Relaxed structures: F-43m GaAs(111)B on R-3m Th3N4(0001)

4 cells of GaAs(111)B on 4 of Th3N4(0001), with [1-10] along [1-210]; the film is strained by −3.1% and −3.1% in the plane and +1.5% along its normal. The learned potential PET-MAD placed the film on the substrate, for up to three pairs of terminations. DFT then relaxed up to 6 Å on each side of the interface, with the rest of the substrate held and the rest of the film rigid, and the same atoms of each slab alone.

The interface (28 As, 28 Ga, 32 N and 24 Th atoms), relaxed in r2SCAN+rVV10:
112
Lattice="7.744 0 0 -3.872 6.7065 0 0 0 53.76" pbc="T T F"
N 1.919 1.102 7.215
N 5.792 1.102 7.215
N -0.017 4.456 7.215
N 3.855 4.456 7.215
Th -0.017 2.219 7.786
Th 3.855 2.219 7.786
Th -1.953 5.572 7.786
Th 1.919 5.572 7.786
N -1.931 3.352 9.608
N 1.941 3.352 9.608
N -3.867 6.705 9.608
N 0.005 6.705 9.608
Th 1.921 1.105 10.818
Th 5.793 1.105 10.818
Th -0.014 4.458 10.818
Th 3.857 4.458 10.818
N 0 2.236 12.002
N 3.872 2.236 12.002
N -1.936 5.589 12.002
N 1.936 5.589 12.002
Th 0 0 13.845
Th 3.872 0 13.845
Th -1.936 3.353 13.845
Th 1.936 3.353 13.845
N 1.936 1.118 14.421
N 5.808 1.118 14.421
N 0 4.471 14.421
N 3.872 4.471 14.421
N 0 0 16.297
N 3.872 0 16.297
N -1.936 3.353 16.297
N 1.936 3.353 16.297
Th 1.936 1.118 16.872
Th 5.808 1.118 16.872
Th 0 4.471 16.872
Th 3.872 4.471 16.872
N 0 2.236 18.716
N 3.872 2.236 18.716
N -1.936 5.589 18.716
N 1.936 5.589 18.716
Th -1.934 3.375 19.922
Th 1.937 3.354 19.88
Th -3.853 6.697 19.92
Th -0.018 6.696 19.924
N 1.934 1.144 21.073
N 5.812 1.12 21.148
N 0.022 4.459 21.071
N 3.85 4.46 21.075
Th -0.051 2.204 22.877
Th 3.933 2.206 22.876
Th 1.942 5.656 22.875
Th -1.933 5.591 23.06
N 3.895 0.013 23.368
N 7.727 0.014 23.377
N 5.812 3.332 23.373
N 1.94 3.356 23.448
Ga 1.943 3.358 25.293
As -1.921 5.588 26.305
As 0.079 2.274 26.456
As 3.813 2.277 26.451
As 1.949 5.514 26.457
Ga 5.818 1.121 27.183
Ga 1.949 1.008 27.433
Ga -0.079 4.525 27.435
Ga 3.98 4.527 27.433
As 5.824 1.119 29.7
As 1.952 1.113 29.847
As 0.011 4.475 29.849
As 3.893 4.475 29.847
Ga 0.016 0.001 30.681
Ga 3.888 0.001 30.681
Ga -1.92 3.354 30.681
Ga 1.952 3.354 30.681
As 0.016 0.001 33.124
As 3.888 0.001 33.124
As -1.92 3.354 33.124
As 1.952 3.354 33.124
Ga 0.016 2.236 33.993
Ga 3.888 2.236 33.993
Ga -1.92 5.59 33.993
Ga 1.952 5.59 33.993
As 0.016 2.236 36.436
As 3.888 2.236 36.436
As -1.92 5.589 36.436
As 1.952 5.589 36.436
Ga 1.952 1.119 37.305
Ga 5.824 1.119 37.305
Ga 0.016 4.472 37.305
Ga 3.888 4.472 37.305
As 1.952 1.118 39.748
As 5.824 1.118 39.748
As 0.016 4.472 39.748
As 3.888 4.472 39.748
Ga 0.016 0.001 40.617
Ga 3.888 0.001 40.617
Ga -1.92 3.354 40.617
Ga 1.952 3.354 40.617
As 0.01 0.006 43.042
As 3.901 0.005 43.041
As -1.918 3.343 43.042
As 1.954 3.353 43.073
Ga -1.916 5.589 43.876
Ga 0.008 2.23 43.97
Ga 3.899 2.23 43.968
Ga 1.956 5.6 43.968
As -0.283 2.063 46.444
As 4.184 2.061 46.441
As -1.918 5.586 46.365
As 1.952 5.931 46.441
Ga 1.95 1.291 46.537
Ga 0.172 4.38 46.54
Ga 3.736 4.381 46.536

The strained slab of F-43m GaAs(111)B alone (28 As and 28 Ga atoms), relaxed in r2SCAN+rVV10:
56
Lattice="7.744 0 0 -3.872 6.7065 0 0 0 34.56" pbc="T T F"
Ga 1.95 3.363 6.652
As -1.916 5.592 7.643
As 0.111 2.294 7.942
As 3.795 2.294 7.938
As 1.955 5.489 7.946
Ga 5.825 1.126 8.486
Ga 1.955 0.96 8.839
Ga -0.12 4.556 8.841
Ga 4.032 4.555 8.84
As 5.829 1.119 11.075
As 1.957 1.115 11.257
As 0.018 4.474 11.258
As 3.896 4.474 11.257
Ga 0.021 0.001 12.08
Ga 3.893 0.001 12.08
Ga -1.915 3.354 12.08
Ga 1.957 3.354 12.08
As 0.021 0 14.522
As 3.893 0 14.522
As -1.915 3.354 14.522
As 1.957 3.354 14.522
Ga 0.021 2.236 15.392
Ga 3.893 2.236 15.392
Ga -1.915 5.589 15.392
Ga 1.957 5.589 15.392
As 0.021 2.236 17.834
As 3.893 2.236 17.834
As -1.915 5.589 17.834
As 1.957 5.589 17.834
Ga 1.957 1.118 18.704
Ga 5.829 1.118 18.704
Ga 0.021 4.472 18.704
Ga 3.893 4.472 18.704
As 1.957 1.118 21.146
As 5.829 1.118 21.146
As 0.021 4.472 21.146
As 3.893 4.472 21.146
Ga 0.021 0.001 22.016
Ga 3.893 0.001 22.016
Ga -1.915 3.354 22.016
Ga 1.957 3.354 22.016
As 0.015 0.006 24.44
As 3.906 0.005 24.439
As -1.913 3.343 24.44
As 1.959 3.353 24.471
Ga -1.911 5.589 25.275
Ga 0.013 2.23 25.369
Ga 3.904 2.23 25.366
Ga 1.961 5.6 25.367
As -0.278 2.063 27.842
As 4.189 2.061 27.84
As -1.913 5.586 27.764
As 1.957 5.931 27.839
Ga 1.955 1.291 27.936
Ga 0.176 4.379 27.938
Ga 3.741 4.381 27.934

The interface (28 As, 28 Ga, 32 N and 24 Th atoms), relaxed in r2SCAN+rVV10:
112
Lattice="7.744 0 0 -3.872 6.7065 0 0 0 56" pbc="T T F"
N 1.919 1.102 7.075
N 5.792 1.102 7.075
N -0.017 4.456 7.075
N 3.855 4.456 7.075
Th -0.017 2.219 7.646
Th 3.855 2.219 7.646
Th -1.953 5.572 7.646
Th 1.919 5.572 7.646
N -1.931 3.352 9.469
N 1.941 3.352 9.469
N -3.867 6.705 9.469
N 0.005 6.705 9.469
Th 1.921 1.105 10.678
Th 5.793 1.105 10.678
Th -0.014 4.458 10.678
Th 3.857 4.458 10.678
N 0 2.236 11.862
N 3.872 2.236 11.862
N -1.936 5.589 11.862
N 1.936 5.589 11.862
Th 0 0 13.706
Th 3.872 0 13.706
Th -1.936 3.353 13.706
Th 1.936 3.353 13.706
N 1.936 1.118 14.282
N 5.808 1.118 14.282
N 0 4.471 14.282
N 3.872 4.471 14.282
N 0 0 16.157
N 3.872 0 16.157
N -1.936 3.353 16.157
N 1.936 3.353 16.157
Th 1.936 1.118 16.733
Th 5.808 1.118 16.733
Th 0 4.471 16.733
Th 3.872 4.471 16.733
N 0 2.236 18.577
N 3.872 2.236 18.577
N -1.936 5.589 18.577
N 1.936 5.589 18.577
Th 0.002 0.002 19.78
Th 3.873 0.001 19.78
Th -1.934 3.354 19.834
Th 1.937 3.353 19.782
N 5.811 1.09 20.926
N 0.026 4.484 20.926
N 3.848 4.485 20.929
N 1.934 1.121 20.972
Th 1.939 5.59 22.712
Th 0.019 2.227 22.813
Th 3.86 2.229 22.813
Th -1.935 5.606 22.814
N -1.933 3.354 23.135
N 1.938 3.383 23.25
N 0.024 6.695 23.243
N 3.85 6.693 23.25
As -0.059 2.28 26.055
As 3.964 2.281 26.053
As -1.92 5.503 26.054
Ga 0.333 0.184 27.139
Ga 3.572 0.184 27.137
Ga 1.953 2.988 27.137
Ga -1.92 3.354 27.162
As 1.953 3.375 29.543
As 0.034 6.698 29.544
As 3.873 6.699 29.545
As -1.918 3.355 29.576
Ga 1.954 1.12 30.413
Ga 5.825 1.132 30.427
Ga 0.007 4.467 30.429
Ga 3.901 4.466 30.428
As 1.955 1.121 32.865
As 5.827 1.121 32.865
As 0.019 4.474 32.865
As 3.891 4.474 32.865
Ga 0.018 2.238 33.734
Ga 3.89 2.238 33.734
Ga -1.918 5.592 33.734
Ga 1.954 5.592 33.734
As 0.019 2.238 36.177
As 3.891 2.238 36.177
As -1.917 5.592 36.177
As 1.955 5.592 36.177
Ga 0.018 0.003 37.046
Ga 3.89 0.003 37.046
Ga -1.918 3.356 37.046
Ga 1.954 3.356 37.046
As 0.019 0.003 39.489
As 3.891 0.003 39.489
As -1.917 3.356 39.489
As 1.955 3.356 39.489
Ga 1.954 1.121 40.358
Ga 5.826 1.121 40.358
Ga 0.018 4.474 40.358
Ga 3.89 4.474 40.358
As 1.955 1.121 42.801
As 5.827 1.121 42.801
As 0.019 4.474 42.801
As 3.891 4.474 42.801
Ga 3.891 2.24 43.341
Ga 0.018 2.266 43.776
Ga -1.894 5.578 43.776
Ga 1.93 5.577 43.776
As 3.889 2.239 45.617
As 0.021 2.353 46.343
As -1.825 5.532 46.342
As 1.858 5.532 46.341
Ga 0.017 0.004 46.546
Ga 3.892 0.364 47.106
Ga 2.277 3.171 47.124
Ga 5.512 3.169 47.118
As 3.897 2.229 48.876

The strained slab of F-43m GaAs(111)B alone (28 As and 28 Ga atoms), relaxed in r2SCAN+rVV10:
56
Lattice="7.744 0 0 -3.872 6.7065 0 0 0 36" pbc="T T F"
As -0.05 2.281 6.606
As 3.98 2.279 6.605
As -1.906 5.5 6.605
Ga 0.43 0.232 7.728
Ga 3.502 0.231 7.727
Ga 1.965 2.891 7.726
Ga -1.908 3.355 7.746
As 1.963 3.394 10.121
As 0.061 6.69 10.123
As 3.867 6.691 10.123
As -1.908 3.356 10.162
Ga 1.964 1.121 10.972
Ga 5.836 1.14 11.006
Ga 0.011 4.464 11.008
Ga 3.916 4.464 11.006
As 1.961 1.124 13.44
As 5.833 1.124 13.44
As 0.025 4.477 13.44
As 3.897 4.477 13.44
Ga 0.025 2.242 14.309
Ga 3.897 2.242 14.309
Ga -1.911 5.595 14.309
Ga 1.961 5.595 14.309
As 0.025 2.242 16.752
As 3.897 2.242 16.752
As -1.911 5.595 16.752
As 1.961 5.595 16.752
Ga 0.025 0.006 17.621
Ga 3.897 0.006 17.621
Ga -1.911 3.36 17.621
Ga 1.961 3.36 17.621
As 0.025 0.006 20.064
As 3.897 0.006 20.064
As -1.911 3.36 20.064
As 1.961 3.36 20.064
Ga 1.961 1.124 20.933
Ga 5.833 1.124 20.933
Ga 0.025 4.477 20.933
Ga 3.897 4.477 20.933
As 1.961 1.124 23.376
As 5.833 1.124 23.376
As 0.025 4.477 23.376
As 3.897 4.477 23.376
Ga 3.898 2.243 23.916
Ga 0.025 2.27 24.351
Ga -1.887 5.581 24.351
Ga 1.936 5.58 24.351
As 3.896 2.243 26.192
As 0.028 2.356 26.918
As -1.818 5.535 26.917
As 1.865 5.535 26.916
Ga 0.024 0.007 27.121
Ga 3.898 0.368 27.681
Ga 2.283 3.175 27.699
Ga 5.519 3.172 27.693
As 3.904 2.233 29.451
